Relaxed point defects in Mg2LiInTe4 (I-4)

Each is one defect in a periodic cell, named by the atoms that it adds and removes. Nearby atoms may have rearranged, and its site needn't be the most stable one. Unless it was free, the lattice is the bulk crystal's, which may come from another functional.

Li in place of one Te atom (In6Li7Mg12Te23, charge +3), relaxed in r2SCAN:
48
Lattice="3.2199 -9.6598 -6.4607 3.2199 9.6598 -6.4607 9.6598 -3.2199 6.4607" pbc="T T T"
Mg 6.518 -3.232 -9.641
Te 8.057 -4.898 -8.05
Te 4.969 -1.405 -8.133
Te 11.396 -1.67 -7.981
Li 4.788 1.636 -7.968
Te 4.931 4.719 -8.035
Mg 3.378 -3.11 -6.562
Li 6.512 -6.516 -6.479
Mg 9.641 -3.282 -6.489
Li 6.09 -0.454 -5.847
Te 5.025 -4.756 -4.997
Te 4.871 7.913 -4.976
Te 8.132 -8.082 -4.896
Te 11.217 -4.956 -4.923
Te 14.509 -1.673 -4.884
Te 4.855 1.729 -4.944
Te 8.206 -1.62 -4.802
Te 11.413 1.537 -4.831
Te 8.08 4.955 -4.842
Mg 2.81 -5.848 -3.907
In 6.951 -10.22 -3.686
In 12.742 -3.313 -3.354
Mg 3.264 0.028 -3.276
In 6.533 -3.204 -3.177
Mg 9.759 0.011 -3.162
In 6.531 3.25 -3.224
Mg 9.735 -6.564 -3.147
Te 8.15 -4.858 -1.602
Te 4.883 -1.58 -1.631
Te 1.73 1.641 -1.618
Te 8.156 1.661 -1.614
Te 11.379 -8.074 -1.496
Te 11.382 -1.628 -1.541
Te 11.379 4.789 -1.541
Li 3.33 -3.255 -0.143
Mg 0.134 0.042 -0.058
Mg 6.579 -0.008 -0.069
Li 9.747 -9.656 -0.025
Li 9.752 -3.255 0.015
Li 9.686 3.269 -0.048
Mg 12.736 0.192 0.152
Mg 6.863 -6.081 0.443
Te 11.357 -4.86 1.578
Te 8.14 -1.64 1.569
Te 11.177 1.786 1.674
In 9.698 -0.018 3.248
In 9.759 -6.434 3.271
Mg 6.619 -3.243 3.279

Li in place of one Te atom (In6Li7Mg12Te23, charge -1), relaxed in r2SCAN:
48
Lattice="3.2199 -9.6598 -6.4607 3.2199 9.6598 -6.4607 9.6598 -3.2199 6.4607" pbc="T T T"
Li 6.699 -0.105 -9.754
Mg 6.481 -3.324 -9.745
In 9.43 0.354 -9.426
Mg 6.947 3.148 -9.019
Te 4.763 4.822 -8.179
Te 8.057 -4.818 -7.985
Te 4.984 -1.521 -8.026
Te 11.355 -1.467 -7.937
Mg 9.09 3.176 -6.757
Li 6.37 6.371 -6.565
Mg 9.769 -3.165 -6.48
Li 6.517 -6.458 -6.369
Mg 3.339 -3.243 -6.365
Li 6.588 0.243 -6.414
Li 12.982 0.026 -6.306
Te 11.103 1.709 -5.084
Te 4.789 7.906 -4.965
Te 8.066 -1.573 -4.913
Te 4.825 1.643 -4.865
Te 8.14 -8.018 -4.836
Te 4.863 -4.928 -4.752
Te 11.313 -4.835 -4.824
Te 8 4.959 -4.829
Te 14.784 -1.554 -4.63
Mg 9.692 0.067 -3.318
Mg 9.665 -6.434 -3.175
In 6.496 -3.228 -3.233
In 12.908 -3.165 -3.231
Mg 3.236 -0.005 -3.21
In 6.451 3.287 -3.224
Mg 9.577 6.56 -3.168
Te 4.846 -1.626 -1.587
Te 11.228 -1.591 -1.615
Te 8.081 1.626 -1.627
Te 11.191 4.838 -1.646
Te 11.343 -8.023 -1.525
Te 7.977 -4.892 -1.528
Te 1.653 1.616 -1.548
Mg 12.877 6.353 -0.051
Li 9.639 -3.251 -0.036
Mg 6.459 0.03 0.017
Mg 12.876 0.042 -0.034
Li 9.652 3.235 -0.014
Te 11.295 -4.798 1.551
Te 8.068 -1.645 1.589
Te 11.215 1.599 1.586
In 9.555 -6.443 3.106
In 9.652 -0.036 3.259

Li in place of one Te atom (In6Li7Mg12Te23, charge -3), relaxed in r2SCAN:
48
Lattice="3.2199 -9.6598 -6.4607 3.2199 9.6598 -6.4607 9.6598 -3.2199 6.4607" pbc="T T T"
Te 5.736 2.008 -11.259
Li 6.39 -0.135 -9.862
Mg 6.368 -3.305 -9.683
In 9.154 -0.05 -8.951
Te 4.883 4.834 -8.152
Te 4.863 -1.528 -8.128
Te 7.967 -4.89 -8.031
Te 11.436 -1.662 -7.716
Mg 9.167 3.258 -6.821
Li 6.706 0.037 -6.666
Mg 3.322 -3.167 -6.482
Mg 9.746 -3.422 -6.394
Li 6.431 -6.498 -6.275
Li 13.117 -0.103 -6.096
Te 4.975 1.624 -5.043
Te 11.172 1.753 -5.035
Te 10.944 -5.36 -4.907
Te 8.222 -1.517 -4.947
Te 4.763 7.862 -4.904
Te 4.964 -4.662 -4.779
Te 8.058 4.951 -4.78
Te 7.684 -8.258 -4.538
In 12.721 -3.012 -3.851
Mg 3.353 0.025 -3.378
In 6.601 -3.043 -3.236
Mg 9.754 0.098 -3.244
In 6.429 3.271 -3.241
Mg 9.394 -6.62 -3.101
Mg 9.634 6.517 -3.078
Mg 3.945 -6.385 -2.682
Te 1.781 1.646 -1.741
Te 4.853 -1.516 -1.581
Te 11.186 -1.511 -1.556
Te 7.991 1.585 -1.623
Te 11.317 4.867 -1.553
Te 11.273 -8.079 -1.481
Te 8.018 -4.742 -1.488
Mg 0.221 0.042 -0.062
Mg 12.879 0.038 -0.09
Li 9.599 3.209 -0.053
Li 3.213 -3.231 -0.049
Li 9.64 -3.079 0.012
Mg 6.28 0.179 0.183
Te 11.29 -4.758 1.52
Te 7.96 -1.561 1.638
Te 11.219 1.61 1.552
In 9.655 -6.426 3.161
In 9.634 0.028 3.244

Li in place of one Te atom (In6Li7Mg12Te23, charge -2, atomic moments summing to 0.6 μB), relaxed in r2SCAN:
48
Lattice="3.2199 -9.6598 -6.4607 3.2199 9.6598 -6.4607 9.6598 -3.2199 6.4607" pbc="T T T"
Li 6.593 -0.144 -9.768
Mg 6.461 -3.331 -9.726
In 9.327 0.155 -9.211
Mg 6.99 3.202 -9.084
Te 4.805 4.84 -8.169
Te 8.025 -4.854 -8.004
Te 5.041 -1.6 -7.992
Te 11.411 -1.555 -7.852
Mg 9.1 3.229 -6.82
Mg 9.751 -3.248 -6.458
Li 6.665 0.189 -6.516
Mg 3.352 -3.231 -6.408
Li 6.505 -6.485 -6.345
Li 13.017 0.013 -6.252
Te 11.102 1.74 -5.086
Te 4.777 7.893 -4.962
Te 11.179 -4.992 -4.871
Te 8.129 -1.528 -4.93
Te 4.88 1.637 -4.947
Te 4.896 -4.865 -4.768
Te 8.019 4.957 -4.815
Te 7.949 -8.136 -4.706
Te 14.981 -1.426 -4.689
In 6.533 -3.165 -3.26
In 12.881 -3.147 -3.299
Mg 3.279 0.007 -3.289
Mg 9.697 0.107 -3.291
Mg 9.571 -6.486 -3.186
In 6.446 3.274 -3.227
Mg 9.606 6.521 -3.136
Te 4.845 -1.589 -1.601
Te 11.158 -1.492 -1.571
Te 1.703 1.625 -1.626
Te 8.036 1.61 -1.608
Te 11.241 4.837 -1.61
Te 11.317 -8.028 -1.527
Te 8 -4.826 -1.528
Li 3.181 -3.263 -0.086
Mg 0.062 -0.02 -0.054
Mg 12.87 0.057 -0.055
Li 9.636 -3.172 -0.022
Li 9.623 3.228 -0.03
Mg 6.379 0.068 0.082
Te 11.298 -4.786 1.521
Te 8.024 -1.62 1.614
Te 11.216 1.615 1.579
In 9.587 -6.44 3.108
In 9.646 -0.01 3.251

Mg in place of one Te atom (In6Li6Mg13Te23, charge +2), relaxed in r2SCAN:
48
Lattice="3.2199 -9.6598 -6.4607 3.2199 9.6598 -6.4607 9.6598 -3.2199 6.4607" pbc="T T T"
Mg 6.522 -3.382 -9.822
Mg 6.811 0.109 -9.614
In 9.588 0.424 -9.265
Te 4.967 -1.525 -8.175
Te 8.046 -4.819 -8.004
Te 11.306 -1.491 -7.982
Te 4.827 4.935 -7.974
Mg 3.324 -3.179 -6.457
Mg 9.717 -3.184 -6.486
Li 6.567 -6.505 -6.426
Mg 3.223 3.217 -6.446
Li 6.205 -0.274 -6.038
Te 11.293 -4.866 -4.903
Te 4.986 -4.794 -4.924
Te 4.868 8.024 -4.884
Te 8.068 -8.062 -4.787
Te 14.644 -1.681 -4.771
Te 8.138 -1.612 -4.804
Te 11.382 1.522 -4.821
Te 4.867 1.668 -4.846
Te 7.983 4.895 -4.842
Mg 2.863 -5.845 -3.612
Mg 9.722 -6.497 -3.24
In 12.721 -3.21 -3.223
Mg 3.249 0.044 -3.223
In 6.481 -3.171 -3.144
Mg 9.655 0.043 -3.147
In 6.466 3.233 -3.134
Te 11.162 4.87 -1.651
Te 11.384 -8.025 -1.561
Te 8.079 -4.893 -1.6
Te 4.845 -1.566 -1.569
Te 1.688 1.644 -1.554
Te 11.236 -1.625 -1.524
Te 8.089 1.654 -1.515
Mg 0.096 -0.129 -0.18
Li 9.78 -9.64 -0.045
Li 9.659 -3.289 0.011
Li 3.291 -3.16 -0.03
Li 9.709 3.245 0.001
Mg 6.467 0.017 0.079
Mg 6.761 -6.14 0.425
Te 11.228 1.598 1.546
Te 11.325 -4.812 1.581
Te 8.105 -1.656 1.578
Mg 6.362 -3.07 3.22
In 9.696 -0.044 3.232
In 9.656 -6.353 3.259

Mg in place of one Te atom (In6Li6Mg13Te23, charge +4), relaxed in r2SCAN:
48
Lattice="3.2199 -9.6598 -6.4607 3.2199 9.6598 -6.4607 9.6598 -3.2199 6.4607" pbc="T T T"
Mg 6.31 -0.138 -9.871
Mg 6.42 -3.539 -9.606
Te 4.859 -1.549 -8.123
Te 4.828 4.902 -7.963
Te 8.04 -4.933 -7.93
Te 11.331 -1.637 -7.88
Li 6.383 -6.479 -6.416
Mg 9.57 -3.262 -6.39
Mg 3.21 -3.202 -6.382
Mg 3.226 3.221 -6.42
Li 6.213 -0.255 -6.068
Te 8.108 -8.008 -4.935
Te 11.224 -4.898 -4.877
Te 4.928 -4.777 -4.887
Te 14.478 -1.647 -4.856
Te 4.911 1.686 -4.876
Te 8.105 -1.576 -4.788
Te 11.353 1.6 -4.806
Te 4.82 8.013 -4.836
Te 7.981 4.996 -4.741
Mg 2.747 -5.817 -3.682
In 7.093 -10.149 -3.639
Mg 3.285 0.05 -3.286
In 12.55 -3.21 -3.18
Mg 9.677 0.063 -3.167
Mg 9.687 -6.489 -3.14
In 6.452 -3.147 -3.137
In 6.485 3.214 -3.141
Mg 9.74 6.453 -3.115
Te 1.731 1.701 -1.662
Te 11.369 -8.042 -1.572
Te 8.04 -4.861 -1.594
Te 4.831 -1.525 -1.568
Te 11.183 -1.584 -1.471
Te 8.181 1.717 -1.54
Te 11.259 4.807 -1.505
Li 9.642 -9.468 -0.109
Li 3.377 -3.268 -0.148
Mg 6.581 0.032 -0.075
Li 9.595 -3.252 0.029
Li 9.684 3.276 0.079
Mg 6.771 -6.006 0.507
Te 11.233 1.633 1.539
Te 11.269 -4.767 1.59
Te 8.028 -1.642 1.614
In 9.675 -0.014 3.176
In 9.691 -6.354 3.29
Mg 9.757 -3.145 6.174

Mg in place of one Te atom (In6Li6Mg13Te23, charge -2), relaxed in r2SCAN:
48
Lattice="3.2199 -9.6598 -6.4607 3.2199 9.6598 -6.4607 9.6598 -3.2199 6.4607" pbc="T T T"
Mg 6.44 0.034 -12.77
Te 8.064 -1.189 -10.823
Mg 6.447 -3.17 -9.724
Mg 6.739 3.271 -9.327
Mg 7.255 0.456 -8.371
Te 11.739 -1.795 -8.272
Te 8.057 -4.815 -8.12
Te 4.778 -1.526 -8.078
Te 4.829 4.869 -7.895
Mg 9.262 2.591 -6.934
Mg 9.791 -3.008 -6.806
Li 6.397 -6.303 -6.375
Mg 3.203 -3.344 -6.399
Li 6.286 6.62 -6.119
Te 8.318 -0.775 -5.982
Li 5.703 -1.055 -5.383
Te 8.042 4.602 -5.089
Te 8.188 -7.89 -5.033
Te 11.202 -4.681 -4.975
Te 11.323 1.592 -4.955
Te 4.658 1.512 -4.871
Te 4.902 -4.702 -4.728
Te 14.592 -1.424 -4.725
Mg 9.553 -0.012 -3.545
Mg 9.62 -6.301 -3.293
In 12.831 -3.089 -3.332
In 6.389 3.17 -3.342
In 6.943 -2.864 -3.158
In 12.926 3.122 -3.249
Mg 3.118 -0.004 -3.042
In 7.083 -8.994 -2.567
Te 11.225 -8.012 -1.678
Te 11.052 -1.637 -1.717
Te 8.026 1.523 -1.749
Te 11.36 4.783 -1.584
Te 7.872 -5.144 -1.495
Te 4.629 -1.657 -1.458
Te 1.547 1.706 -1.506
Li 9.594 -3.478 -0.118
Mg 6.352 -0.04 -0.077
Mg 12.739 -0.049 -0.081
Li 9.566 3.229 -0.101
Li 9.739 -9.744 -0.026
Te 8.134 -1.663 1.41
Te 11.293 -4.82 1.606
Te 11.214 1.657 1.559
Mg 6.61 -3.482 2.959
In 9.598 -0.026 3.187

Mg in place of one Te atom (In6Li6Mg13Te23, charge +3, atomic moments summing to 0.4 μB), relaxed in r2SCAN:
48
Lattice="3.2199 -9.6598 -6.4607 3.2199 9.6598 -6.4607 9.6598 -3.2199 6.4607" pbc="T T T"
Mg 6.465 -3.444 -9.733
Mg 6.725 0.04 -9.666
Te 4.957 -1.513 -8.166
Te 8.048 -4.851 -7.985
Te 11.312 -1.557 -7.932
Te 4.814 4.956 -7.941
Li 6.499 -6.474 -6.434
Mg 3.312 -3.171 -6.429
Mg 9.661 -3.229 -6.426
Mg 3.224 3.216 -6.434
Li 6.196 -0.279 -6.017
Te 11.292 -4.878 -4.886
Te 4.982 -4.773 -4.898
Te 4.872 1.674 -4.851
Te 4.825 7.968 -4.925
Te 8.083 -8.021 -4.838
Te 8.139 -1.587 -4.793
Te 11.391 1.553 -4.795
Te 7.988 4.906 -4.806
Te 14.639 -1.649 -4.749
Mg 2.816 -5.761 -3.622
In 6.569 -9.668 -3.201
Mg 9.722 -6.473 -3.18
In 12.687 -3.194 -3.213
Mg 3.253 0.05 -3.241
In 6.49 -3.145 -3.135
Mg 9.667 0.063 -3.142
In 6.47 3.212 -3.134
Te 11.393 -8.017 -1.557
Te 8.083 -4.856 -1.587
Te 4.84 -1.548 -1.573
Te 1.707 1.676 -1.588
Te 11.184 4.873 -1.596
Te 11.23 -1.606 -1.513
Te 8.109 1.671 -1.505
Li 9.754 -9.568 -0.052
Li 3.365 -3.213 -0.073
Li 9.66 -3.26 0.016
Mg 6.5 0.007 0.031
Li 9.707 3.255 0.016
Mg 6.808 -6.077 0.474
Te 11.224 1.608 1.539
Te 11.311 -4.795 1.586
Te 8.086 -1.65 1.59
Mg 6.406 -3.118 3.243
In 9.687 -0.027 3.217
In 9.664 -6.33 3.285
Mg 9.732 -3.231 6.245

Mg in place of one Te atom (In6Li6Mg13Te23, charge -3, atomic moments summing to 0.6 μB), relaxed in r2SCAN:
48
Lattice="3.2199 -9.6598 -6.4607 3.2199 9.6598 -6.4607 9.6598 -3.2199 6.4607" pbc="T T T"
Mg 6.434 0.073 -12.77
Te 8.062 -1.181 -10.837
Mg 6.441 -3.165 -9.716
Mg 6.695 3.241 -9.315
Mg 7.208 0.445 -8.379
Te 11.704 -1.789 -8.26
Te 7.981 -4.738 -8.073
Te 4.824 -1.603 -8.044
Te 4.824 4.868 -7.869
Mg 9.244 2.577 -6.937
Mg 9.734 -2.979 -6.783
Li 6.401 -6.287 -6.364
Mg 3.237 -3.369 -6.392
Li 6.345 6.603 -6.127
Te 8.336 -0.681 -5.971
Li 5.727 -1.046 -5.391
Te 8.199 -7.915 -5.059
Te 8.081 4.608 -5.106
Te 11.171 -4.676 -5.019
Te 11.338 1.612 -4.97
Te 4.636 1.489 -4.93
Te 4.872 -4.756 -4.688
Te 14.595 -1.395 -4.745
Mg 9.581 0.025 -3.546
Mg 9.636 -6.305 -3.337
In 12.809 -3.092 -3.27
In 6.383 3.167 -3.282
In 6.952 -2.915 -3.206
In 12.942 3.125 -3.246
Mg 3.146 0.002 -3.082
In 7.034 -9.001 -2.612
Te 11.235 -8.007 -1.686
Te 10.966 -1.572 -1.7
Te 8.105 1.469 -1.714
Te 11.372 4.789 -1.567
Te 7.902 -5.171 -1.511
Te 4.658 -1.648 -1.484
Te 1.575 1.7 -1.523
Li 9.588 -3.466 -0.116
Mg 6.402 -0.058 -0.089
Mg 12.71 -0.065 -0.083
Li 9.558 3.234 -0.096
Li 9.733 -9.735 -0.041
Te 8.126 -1.69 1.458
Te 11.31 -4.831 1.596
Te 11.217 1.668 1.559
Mg 6.585 -3.496 2.986
In 9.616 -0.02 3.187

In in place of one Te atom (In7Li6Mg12Te23, charge +1), relaxed in r2SCAN:
48
Lattice="3.2199 -9.6598 -6.4607 3.2199 9.6598 -6.4607 9.6598 -3.2199 6.4607" pbc="T T T"
Te 8.082 -1.287 -11.017
Mg 6.504 -3.245 -9.792
In 6.87 0.676 -9.092
Te 8.046 -4.85 -8.101
Te 11.368 -1.69 -8.114
Te 4.815 -1.625 -8.144
Te 4.815 4.953 -7.936
Mg 9.711 -3.232 -6.554
Li 6.547 -6.483 -6.448
Mg 3.224 -3.275 -6.437
Li 6.429 6.595 -6.297
Li 6.119 -0.308 -6.112
Te 11.308 -4.873 -4.962
Te 14.414 -1.622 -4.97
Te 8.063 4.717 -5.036
Te 4.877 -4.907 -4.863
Te 8.071 -1.666 -4.89
Te 11.343 1.5 -4.876
Te 4.787 1.61 -4.865
Te 8.098 -8.039 -4.842
Mg 2.83 -6.107 -3.455
Mg 9.731 -6.446 -3.315
In 12.75 -3.215 -3.287
In 6.47 3.211 -3.259
In 6.438 -3.237 -3.181
Mg 3.215 -0.007 -3.191
Mg 9.634 -0.018 -3.241
In 12.837 3.244 -3.226
In 6.819 -8.894 -2.375
Te 11.29 -8.069 -1.608
Te 8.1 -4.876 -1.62
Te 4.829 -1.62 -1.555
Te 11.22 -1.64 -1.586
Te 8.072 1.61 -1.615
Te 11.219 4.837 -1.627
Te 1.655 1.623 -1.549
Li 9.648 -9.696 -0.134
Mg 6.566 -6.589 -0.079
Li 9.689 3.191 -0.059
Li 9.685 -3.295 0.003
Mg 0.047 -0.072 -0.046
Mg 6.471 0.014 0.039
Mg 12.838 -0.01 -0.009
Te 8.128 -1.651 1.535
Te 11.294 -4.849 1.599
Te 11.249 1.626 1.564
Mg 6.44 -3.252 3.089
In 9.691 -0.041 3.225

In in place of one Te atom (In7Li6Mg12Te23, charge +3), relaxed in r2SCAN:
48
Lattice="3.2199 -9.6598 -6.4607 3.2199 9.6598 -6.4607 9.6598 -3.2199 6.4607" pbc="T T T"
Mg 6.486 -3.311 -9.675
In 7.476 2.122 -9.605
Te 5.063 -1.455 -8.115
Te 4.919 4.723 -8.076
Te 8.024 -4.907 -7.998
Te 11.161 -1.572 -7.956
Mg 3.494 -3.122 -6.616
Li 6.446 -6.525 -6.501
Li 6.433 6.381 -6.51
Mg 9.608 -3.341 -6.373
Mg 3.244 3.17 -6.426
Li 6.452 -0.096 -6.216
Te 4.763 8.007 -4.954
Te 8.151 -8.013 -4.881
Te 4.878 1.562 -4.853
Te 4.835 -4.943 -4.835
Te 11.324 -4.864 -4.792
Te 8.065 -1.689 -4.77
Te 14.566 -1.498 -4.811
Te 7.966 4.864 -4.778
Te 11.428 1.517 -4.685
In 6.681 -9.924 -3.559
Mg 3.29 -0.13 -3.269
In 12.867 -3.184 -3.168
Mg 9.586 6.502 -3.169
Mg 9.781 -6.508 -3.113
In 6.425 -3.265 -3.114
Mg 9.677 -0.111 -3.109
In 6.441 3.131 -3.13
In 12.781 3.263 -2.853
Te 8.051 -4.956 -1.563
Te 1.72 1.513 -1.624
Te 11.429 -8.106 -1.462
Te 4.828 -1.663 -1.512
Te 11.252 -1.714 -1.456
Te 8.142 1.601 -1.538
Te 11.093 4.877 -1.432
Li 9.636 -9.665 -0.107
Mg 6.551 -0.065 -0.009
Li 9.693 -3.397 0.082
Li 9.631 3.152 0.134
Mg 6.834 -6.098 0.572
Te 8.087 -1.71 1.644
Te 11.289 1.591 1.606
Te 11.301 -5.125 1.672
Mg 11.619 -8.246 1.996
In 9.755 -0.098 3.234
Mg 9.644 -3.153 6.381

In in place of one Te atom (In7Li6Mg12Te23, charge +5), loosely relaxed in r2SCAN:
48
Lattice="3.2199 -9.6598 -6.4607 3.2199 9.6598 -6.4607 9.6598 -3.2199 6.4607" pbc="T T T"
Mg 6.451 -3.691 -9.787
In 6.353 -0.173 -9.717
Te 4.684 -1.78 -8.317
Te 8.03 -4.948 -7.998
Te 4.793 4.959 -7.864
Te 11.39 -1.567 -7.81
Mg 9.507 -3.206 -6.485
Mg 3.234 3.127 -6.478
Li 6.362 -6.394 -6.406
Mg 3.136 -3.241 -6.139
Li 6.009 -0.485 -6.089
Te 8.13 -7.935 -4.973
Te 11.152 -4.888 -5.029
Te 4.924 1.621 -4.936
Te 4.918 -4.799 -4.765
Te 14.5 -1.654 -4.769
Te 8.056 -1.573 -4.831
Te 11.419 1.604 -4.766
Te 4.908 8.049 -4.797
Te 8.003 4.993 -4.67
In 7.256 -10.085 -3.613
Mg 2.791 -5.849 -3.48
In 12.396 -3.246 -3.26
Mg 9.673 -6.392 -3.187
Mg 9.67 0.045 -3.23
Mg 3.291 0.101 -3.249
In 6.478 3.151 -3.177
In 6.485 -3.115 -3.081
Mg 9.74 6.434 -3.024
Te 11.519 -7.844 -1.688
Te 8.206 1.696 -1.591
Te 1.738 1.752 -1.626
Te 8.039 -4.856 -1.55
Te 11.135 -1.617 -1.507
Te 4.847 -1.475 -1.543
Te 11.27 4.806 -1.42
Li 9.627 -9.154 -0.302
Li 3.617 -3.436 -0.268
Mg 0.145 0.072 -0.281
Mg 6.613 0.074 -0.069
Li 9.535 -3.214 0.063
Li 9.661 3.238 0.057
Mg 6.783 -6.021 0.56
Te 11.202 1.531 1.414
Te 11.227 -4.688 1.657
Te 7.956 -1.629 1.676
In 9.695 -0.038 3.154
In 9.691 -6.318 3.341

In in place of one Te atom (In7Li6Mg12Te23, charge -1), relaxed in r2SCAN:
48
Lattice="3.2199 -9.6598 -6.4607 3.2199 9.6598 -6.4607 9.6598 -3.2199 6.4607" pbc="T T T"
Mg 6.492 -3.191 -9.74
In 9.419 0.049 -9.612
In 7.944 2.017 -8.279
Te 11.273 -1.61 -8.08
Te 5.051 -1.379 -8.087
Te 4.824 4.814 -8.11
Te 7.997 -4.816 -7.989
Mg 9.754 -3.237 -6.468
Mg 3.257 9.588 -6.455
Li 6.459 -6.493 -6.445
Li 6.722 0.143 -6.223
Mg 9.341 2.841 -6.059
Te 4.804 -4.741 -5.093
Te 14.363 -1.627 -5.077
Te 4.882 7.897 -5.009
Te 8.031 -8.138 -4.943
Te 4.865 1.616 -4.859
Te 11.243 -4.912 -4.793
Te 8.113 -1.695 -4.789
Te 11.361 1.501 -4.785
Te 8.029 4.891 -4.762
Mg 3.058 -6.326 -3.545
Mg 9.526 -6.55 -3.252
In 6.383 -3.331 -3.251
In 12.896 -3.196 -3.279
Mg 3.212 -0.01 -3.264
Mg 9.706 -0.061 -3.162
In 6.407 3.27 -3.16
Te 11.314 -8.004 -1.624
Te 7.7 -5.186 -1.578
Te 4.808 -1.656 -1.636
Te 1.623 1.601 -1.603
Te 8.078 1.61 -1.598
Te 11.234 4.814 -1.579
Te 11.236 -1.74 -1.518
Mg 12.952 -6.239 -0.154
Li 9.604 -9.617 -0.148
Li 9.461 -3.441 -0.119
Li 3.267 -3.337 -0.078
Mg 6.437 -0.026 -0.033
Mg 12.886 -0.022 -0.028
Li 9.643 3.213 0.026
Te 11.23 -4.793 1.534
Te 8.071 -1.671 1.54
Te 11.28 1.612 1.581
In 9.658 -0.026 3.197
In 9.662 -6.411 3.259
Mg 6.454 -3.172 3.284

In in place of one Te atom (In7Li6Mg12Te23, charge -3), relaxed in r2SCAN:
48
Lattice="3.2199 -9.6598 -6.4607 3.2199 9.6598 -6.4607 9.6598 -3.2199 6.4607" pbc="T T T"
Mg 6.479 -0.052 -12.826
Mg 6.412 -3.167 -9.772
In 9.587 0.194 -9.486
Mg 6.336 2.786 -9.334
Te 7.944 -4.799 -8.06
Te 4.613 -1.771 -8.085
Te 11.465 -1.65 -8.128
Te 4.929 4.788 -7.872
In 8.159 1.599 -7.543
Li 5.82 0.24 -6.753
Mg 9.561 -2.958 -6.648
Li 6.377 -6.45 -6.353
Li 12.896 -0.089 -6.439
Mg 3.226 -3.52 -6.279
Te 8.077 -0.788 -5.689
Te 8.102 -8.078 -4.952
Te 10.983 -4.785 -4.976
Te 4.899 7.987 -4.878
Te 14.411 -1.722 -4.818
Te 4.635 1.713 -4.798
Te 11.514 1.654 -4.798
Te 8.117 4.913 -4.824
Te 4.628 -5.231 -4.65
In 6.865 -3.295 -3.705
Mg 9.595 0.122 -3.516
In 12.697 -3.336 -3.306
In 6.418 3.311 -3.272
Mg 9.567 -6.498 -3.201
Mg 3.331 -0.081 -3.065
Te 5.006 -1.731 -1.68
Te 11.141 -1.549 -1.734
Te 8.058 1.635 -1.696
Te 11.223 -8.138 -1.6
Te 1.627 1.578 -1.556
Te 11.328 4.788 -1.544
Te 8.293 -4.845 -1.447
Mg 6.441 -0.047 -0.074
Li 9.849 -3.269 0.033
Li 3.356 -3.135 -0.001
Mg 12.724 0.065 -0.043
Li 9.51 3.316 -0.04
Mg 6.674 -6.364 0.112
Te 8.154 -1.663 1.518
Te 11.12 1.686 1.564
Te 11.421 -4.855 1.677
Mg 6.577 -3.236 3.24
In 9.655 -0.052 3.252
In 9.847 -6.477 3.371

In in place of one Te atom (In7Li6Mg12Te23, charge +2, atomic moments summing to 0.5 μB), relaxed in r2SCAN:
48
Lattice="3.2199 -9.6598 -6.4607 3.2199 9.6598 -6.4607 9.6598 -3.2199 6.4607" pbc="T T T"
Mg 6.545 -3.284 -9.757
In 7.318 2.33 -9.19
Te 5.078 -1.488 -8.134
Te 11.088 -1.479 -8.05
Te 4.892 4.746 -8.104
Te 8.041 -4.884 -8.017
Mg 3.528 -3.166 -6.615
Li 12.878 -0.129 -6.576
Li 6.526 -6.546 -6.465
Mg 9.691 -3.288 -6.451
Mg 3.241 3.171 -6.434
Li 6.423 -0.131 -6.206
Te 4.863 7.932 -5.014
Te 8.178 -8.056 -4.886
Te 4.838 -4.991 -4.818
Te 11.334 -4.851 -4.803
Te 8.091 -1.707 -4.799
Te 14.654 -1.527 -4.764
Te 4.861 1.555 -4.848
Te 7.996 4.805 -4.801
Te 11.467 1.488 -4.696
In 6.273 -9.536 -3.371
Mg 9.76 -6.536 -3.176
In 6.43 -3.28 -3.152
In 12.903 -3.183 -3.193
Mg 3.274 -0.13 -3.245
Mg 9.501 6.579 -3.2
Mg 9.685 -0.124 -3.126
In 6.44 3.126 -3.126
In 12.747 3.304 -2.857
Te 8.064 -4.965 -1.585
Te 1.721 1.511 -1.59
Te 11.419 -8.114 -1.461
Te 4.858 -1.673 -1.534
Te 11.269 -1.727 -1.472
Te 8.145 1.574 -1.548
Te 11.052 4.942 -1.458
Li 3.275 -3.324 -0.071
Mg 6.544 -0.074 0.029
Mg 0.037 -0.019 -0.018
Li 9.716 -3.42 0.073
Li 9.641 3.163 0.11
Mg 6.848 -6.165 0.522
Te 8.119 -1.736 1.633
Te 11.28 1.578 1.607
Te 11.324 -5.137 1.664
Mg 11.595 -8.273 1.965
In 9.755 -0.117 3.254

In in place of one Te atom (In7Li6Mg12Te23, charge +4, atomic moments summing to 0.5 μB), relaxed in r2SCAN:
48
Lattice="3.2199 -9.6598 -6.4607 3.2199 9.6598 -6.4607 9.6598 -3.2199 6.4607" pbc="T T T"
Mg 6.429 -3.539 -9.75
In 6.673 0.255 -9.361
Te 4.784 -1.661 -8.285
Te 8.014 -4.926 -8.02
Te 11.359 -1.603 -7.851
Te 4.811 4.917 -7.91
Mg 9.536 -3.256 -6.459
Li 6.39 -6.435 -6.443
Mg 3.227 -3.181 -6.323
Li 6.084 -0.382 -6.114
Te 11.186 -4.912 -4.972
Te 8.108 -7.984 -4.945
Te 4.92 -4.794 -4.853
Te 4.879 1.631 -4.912
Te 14.511 -1.672 -4.808
Te 8.059 -1.592 -4.837
Te 11.374 1.599 -4.8
Te 4.802 8.087 -4.779
Te 7.985 4.985 -4.736
In 7.125 -10.107 -3.608
Mg 2.776 -5.843 -3.586
In 12.542 -3.244 -3.279
Mg 3.262 0.056 -3.252
Mg 9.687 -6.455 -3.169
Mg 9.662 0.032 -3.221
In 6.466 3.173 -3.189
In 6.452 -3.148 -3.121
Mg 9.728 6.443 -3.093
Te 11.421 -7.969 -1.612
Te 8.05 -4.855 -1.587
Te 4.828 -1.523 -1.554
Te 1.705 1.693 -1.621
Te 8.157 1.673 -1.588
Te 11.171 -1.64 -1.547
Te 11.256 4.803 -1.484
Li 9.721 -9.413 -0.098
Li 3.381 -3.249 -0.109
Mg 6.577 0.029 -0.058
Li 9.595 -3.244 0.034
Mg 12.858 -0.067 -0.014
Li 9.659 3.229 0.027
Mg 6.77 -6.024 0.497
Te 11.208 1.57 1.473
Te 11.256 -4.759 1.617
Te 8.014 -1.648 1.633
In 9.685 -0.031 3.18
In 9.688 -6.354 3.312
Mg 9.738 -3.158 6.246
